Relaxed crystal structures

Dy3ThRu3 (R3m), relaxed in r2SCAN:
{"group": "R3m", "cell": {"a": 9.476, "c": 5.979}, "sites": [["Dy", "9b", 0.1374, 0.8626, 0], ["Th", "3a", 0, 0, 0.549], ["Ru", "9b", 0.1624, 0.8376, 0.4734]]}

DyRuB2 (Pnma), relaxed in PBEsol:
{"group": "Pnma", "cell": {"a": 5.837, "b": 5.275, "c": 6.292}, "sites": [["Dy", "4c", 0.0087, 0.25, 0.6629], ["Ru", "4c", 0.1817, 0.25, 0.1813], ["B", "8d", 0.3679, 0.0831, 0.4601]]}

DyRuSi2 (P21/m), relaxed in r2SCAN:
{"group": "P2_1/m", "cell": {"a": 4.408, "b": 3.993, "c": 8.143, "beta": 101.8}, "sites": [["Dy", "2e", 0.417, 0.25, 0.7986], ["Ru", "2e", 0.116, 0.25, 0.3851], ["Si", "2e", 0.0319, 0.25, 0.0904], ["Si", "2e", 0.6638, 0.25, 0.4902]]}

DyRuGeSi (P21/m), relaxed in r2SCAN:
{"group": "P2_1/m", "cell": {"a": 4.398, "b": 4.076, "c": 8.261, "beta": 101.13}, "sites": [["Dy", "2e", 0.392, 0.25, 0.7907], ["Ru", "2e", 0.1191, 0.25, 0.3906], ["Ge", "2e", 0.068, 0.25, 0.0952], ["Si", "2e", 0.6649, 0.25, 0.4942]]}

DyRuBeSi (P21/m), relaxed in r2SCAN:
{"group": "P2_1/m", "cell": {"a": 4.255, "b": 3.859, "c": 8.134, "beta": 104.65}, "sites": [["Dy", "2e", 0.3917, 0.25, 0.7869], ["Ru", "2e", 0.1156, 0.25, 0.3901], ["Si", "2e", 0.0457, 0.25, 0.093], ["Be", "2e", 0.6632, 0.25, 0.4945]]}

DyRuBeB (P212121), relaxed in r2SCAN:
{"group": "P2_12_12_1", "cell": {"a": 6.11, "b": 5.509, "c": 6.301}, "sites": [["Dy", "4a", -0.0044, 0.2428, 0.8965], ["Ru", "4a", 0.1743, 0.2344, 0.4369], ["B", "4a", 0.3594, 0.0705, 0.692], ["Be", "4a", 0.3688, 0.4344, 0.7042]]}

DyRuSiB (P212121), relaxed in r2SCAN:
{"group": "P2_12_12_1", "cell": {"a": 6.299, "b": 5.729, "c": 6.528}, "sites": [["Dy", "4a", -0.0018, 0.2383, 0.9097], ["Ru", "4a", 0.177, 0.2421, 0.4142], ["B", "4a", 0.3464, 0.0773, 0.7118], ["Si", "4a", 0.3526, 0.4248, 0.702]]}

DyRuSi2 (Cmcm), relaxed in r2SCAN:
{"group": "Cmcm", "cell": {"a": 4.136, "b": 16.342, "c": 4.146}, "sites": [["Dy", "4c", 0, 0.1055, 0.25], ["Ru", "4c", 0, 0.7484, 0.25], ["Si", "4c", 0, 0.4661, 0.25], ["Si", "4c", 0, 0.318, 0.25]]}

Dy2Ru2GaSi3 (Amm2), relaxed in r2SCAN:
{"group": "Amm2", "cell": {"a": 4.135, "b": 4.149, "c": 16.603}, "sites": [["Dy", "2a", 0, 0, 0.107], ["Dy", "2b", 0.5, 0, 0.8899], ["Ru", "2a", 0, 0, 0.7465], ["Ru", "2b", 0.5, 0, 0.2488], ["Ga", "2a", 0, 0, 0.4624], ["Si", "2b", 0.5, 0, 0.535], ["Si", "2a", 0, 0, 0.3151], ["Si", "2b", 0.5, 0, 0.6802]]}

Dy2Ru2BeSi3 (Amm2), relaxed in r2SCAN:
{"group": "Amm2", "cell": {"a": 4.057, "b": 4.133, "c": 16.215}, "sites": [["Dy", "2a", 0, 0, 0.107], ["Dy", "2b", 0.5, 0, 0.897], ["Ru", "2a", 0, 0, 0.7534], ["Ru", "2b", 0.5, 0, 0.2525], ["Be", "2a", 0, 0, 0.4697], ["Si", "2b", 0.5, 0, 0.5314], ["Si", "2a", 0, 0, 0.3271], ["Si", "2b", 0.5, 0, 0.681]]}

DyRuSi2 (Cmcm), relaxed in PBEsol:
{"group": "Cmcm", "cell": {"a": 4.096, "b": 16.302, "c": 4.123}, "sites": [["Dy", "4c", 0, 0.1052, 0.25], ["Ru", "4c", 0, 0.7483, 0.25], ["Si", "4c", 0, 0.4659, 0.25], ["Si", "4c", 0, 0.3188, 0.25]]}

DyRuSi2 (Immm), relaxed in r2SCAN:
{"group": "Immm", "cell": {"a": 4.118, "b": 15.535, "c": 8.796}, "sites": [["Dy", "4i", 0, 0, 0.2547], ["Dy", "4h", 0, 0.2089, 0.5], ["Ru", "8l", 0, 0.3568, 0.2523], ["Si", "4g", 0, 0.4241, 0], ["Si", "4h", 0, 0.4197, 0.5], ["Si", "8l", 0, 0.2003, 0.1604]]}

DyRuSi2 (Pbcm), relaxed in r2SCAN:
{"group": "Pbcm", "cell": {"a": 4.417, "b": 15.981, "c": 3.975}, "sites": [["Dy", "4d", 0.3117, 0.8501, 0.25], ["Ru", "4d", 0.1594, 0.0575, 0.25], ["Si", "4d", 0.18, 0.2049, 0.25], ["Si", "4d", 0.6676, 0.0055, 0.25]]}

Dy2Ru2GaSi3 (Pm), relaxed in r2SCAN:
{"group": "Pm", "cell": {"a": 4.411, "b": 4.028, "c": 8.276, "beta": 102.25}, "sites": [["Dy", "1a", 0.41, 0, 0.796], ["Dy", "1b", 0.5898, 0.5, 0.2093], ["Ru", "1a", 0.1141, 0, 0.3951], ["Ru", "1b", 0.8795, 0.5, 0.617], ["Ga", "1a", 0.0337, 0, 0.0907], ["Si", "1b", 0.9651, 0.5, 0.9096], ["Si", "1a", 0.662, 0, 0.4958], ["Si", "1b", 0.3302, 0.5, 0.5105]]}

Dy2Ru2GaSi3 (P21/m), relaxed in r2SCAN:
{"group": "P2_1/m", "cell": {"a": 8.301, "b": 4.132, "c": 8.553, "beta": 104.03}, "sites": [["Dy", "2e", 0.0538, 0.25, 0.2171], ["Dy", "2e", 0.5545, 0.25, 0.2164], ["Ru", "2e", 0.3743, 0.25, 0.4981], ["Ru", "2e", 0.8745, 0.25, 0.4974], ["Ga", "2e", 0.2675, 0.75, 0.0718], ["Si", "2e", 0.7682, 0.75, 0.0732], ["Si", "2e", 0.3413, 0.75, 0.3656], ["Si", "2e", 0.8413, 0.75, 0.3643]]}

Dy2Ru2GaSi3 (P21/m), relaxed in r2SCAN:
{"group": "P2_1/m", "cell": {"a": 8.826, "b": 4.025, "c": 8.275, "beta": 102.22}, "sites": [["Dy", "2e", 0.9544, 0.25, 0.7932], ["Dy", "2e", 0.4562, 0.25, 0.7931], ["Ru", "2e", 0.8086, 0.25, 0.3919], ["Ru", "2e", 0.3089, 0.25, 0.3861], ["Ga", "2e", 0.7669, 0.25, 0.0878], ["Si", "2e", 0.2667, 0.25, 0.0933], ["Si", "2e", 0.0831, 0.25, 0.492], ["Si", "2e", 0.5826, 0.25, 0.4926]]}

Dy2Ru2GaSi3 (P21/m), relaxed in PBEsol:
{"group": "P2_1/m", "cell": {"a": 8.212, "b": 4.111, "c": 8.531, "beta": 103.92}, "sites": [["Dy", "2e", 0.0535, 0.25, 0.2163], ["Dy", "2e", 0.5545, 0.25, 0.2156], ["Ru", "2e", 0.3742, 0.25, 0.4979], ["Ru", "2e", 0.8745, 0.25, 0.4972], ["Ga", "2e", 0.2675, 0.75, 0.0718], ["Si", "2e", 0.7682, 0.75, 0.073], ["Si", "2e", 0.3409, 0.75, 0.3639], ["Si", "2e", 0.8409, 0.75, 0.3625]]}
